Relaxed structures from a DFT study of rutile TiO2 with 1 Ge for Ti in 8 formula units; (110) film clamped to the lattice of MoO2

They can include metastable forms, forms that only their symmetry keeps from distorting, and reference structures, such as a clean host or a free molecule. Many lattices were held, and may come from another functional. Learned potentials proposed many of the starting structures, and made any amorphous part.

A crystal, started in the rutile structure (GeTi7O16), loosely relaxed in PBEsol while clamped as a (110) film:
{"group": "Imm2", "cell": {"a": 6.549, "b": 11.093, "c": 6.836}, "sites": [["Ge", "2a", 0, 0, 0.4607], ["O", "2a", 0, 0, 0.1916], ["O", "2a", 0, 0, 0.8118], ["O", "2b", 0, 0.5, 0.197], ["O", "2b", 0, 0.5, 0.8052], ["O", "4d", 0, 0.2499, 0.1908], ["O", "4d", 0, 0.2514, 0.8042], ["O", "8e", 0.1926, 0.1202, 0.4955], ["O", "8e", 0.1951, 0.3734, 0.5004], ["Ti", "2b", 0, 0.5, 0.5361], ["Ti", "4d", 0, 0.125, 0.9921], ["Ti", "4d", 0, 0.2492, 0.5265], ["Ti", "4d", 0, 0.3752, 0.0197]]}

A crystal, started in the rutile structure (GeTi7O16), relaxed in PBEsol while clamped as a (110) film:
{"group": "Cm", "cell": {"a": 13.03, "b": 6.543, "c": 6.836, "beta": 121.64}, "sites": [["Ge", "2a", 0.3758, 0.5, 0.3493], ["O", "2a", 0.1245, 0.5, 0.4392], ["O", "2a", 0.1262, 0, 0.3196], ["O", "2a", 0.127, 0.5, 0.8266], ["O", "2a", 0.128, 0, 0.9377], ["O", "2a", 0.3728, 0.5, 0.6855], ["O", "2a", 0.373, 0, 0.5725], ["O", "2a", 0.3772, 0.5, 0.0758], ["O", "2a", 0.3778, 0, 0.1872], ["O", "4b", 0.0024, 0.3051, 0.0082], ["O", "4b", 0.2494, 0.1952, 0.7535], ["O", "4b", 0.2549, 0.3074, 0.2553], ["O", "4b", 0.4972, 0.3077, 0.4999], ["Ti", "2a", 0.0002, 0.5, 0.5326], ["Ti", "2a", 0.0011, 0, 0.9787], ["Ti", "2a", 0.1263, 0, 0.5913], ["Ti", "2a", 0.1267, 0.5, 0.1711], ["Ti", "2a", 0.2518, 0.5, 0.764], ["Ti", "2a", 0.2522, 0, 0.2508], ["Ti", "2a", 0.3757, 0, 0.9097]]}

A crystal, started in the rutile structure (GeTi7O16), relaxed in r2SCAN+rVV10 while clamped as a (110) film:
{"group": "Cm", "cell": {"a": 13.06, "b": 6.528, "c": 6.845, "beta": 121.61}, "sites": [["Ge", "2a", 0.3758, 0.5, 0.347], ["O", "2a", 0.1247, 0.5, 0.4393], ["O", "2a", 0.1265, 0, 0.3203], ["O", "2a", 0.1267, 0.5, 0.8263], ["O", "2a", 0.1281, 0, 0.9379], ["O", "2a", 0.3731, 0.5, 0.6862], ["O", "2a", 0.3733, 0, 0.573], ["O", "2a", 0.377, 0.5, 0.0758], ["O", "2a", 0.3775, 0, 0.1869], ["O", "4b", 0.0025, 0.305, 0.009], ["O", "4b", 0.2494, 0.1953, 0.7536], ["O", "4b", 0.2555, 0.3078, 0.2561], ["O", "4b", 0.4966, 0.308, 0.4985], ["Ti", "2a", 0, 0.5, 0.5331], ["Ti", "2a", 0.001, 0, 0.9779], ["Ti", "2a", 0.126, 0, 0.5913], ["Ti", "2a", 0.1271, 0.5, 0.1716], ["Ti", "2a", 0.2517, 0.5, 0.7636], ["Ti", "2a", 0.2521, 0, 0.2508], ["Ti", "2a", 0.3757, 0, 0.9101]]}

A crystal, started in the rutile structure (GeTi7O16), relaxed in LDA while clamped as a (110) film:
{"group": "Cm", "cell": {"a": 12.96, "b": 6.48, "c": 6.802, "beta": 121.66}, "sites": [["Ge", "2a", 0.3759, 0.5, 0.35], ["O", "2a", 0.1243, 0.5, 0.4391], ["O", "2a", 0.1259, 0, 0.3194], ["O", "2a", 0.1272, 0.5, 0.8281], ["O", "2a", 0.1281, 0, 0.9367], ["O", "2a", 0.3727, 0.5, 0.684], ["O", "2a", 0.3728, 0, 0.5733], ["O", "2a", 0.3774, 0.5, 0.0764], ["O", "2a", 0.378, 0, 0.1874], ["O", "4b", 0.0024, 0.3046, 0.008], ["O", "4b", 0.2494, 0.1957, 0.7534], ["O", "4b", 0.255, 0.3069, 0.2552], ["O", "4b", 0.4971, 0.307, 0.5], ["Ti", "2a", 0.0003, 0.5, 0.5331], ["Ti", "2a", 0.0011, 0, 0.9784], ["Ti", "2a", 0.1263, 0, 0.5916], ["Ti", "2a", 0.1267, 0.5, 0.1709], ["Ti", "2a", 0.2519, 0.5, 0.7641], ["Ti", "2a", 0.2522, 0, 0.2508], ["Ti", "2a", 0.3757, 0, 0.9095]]}
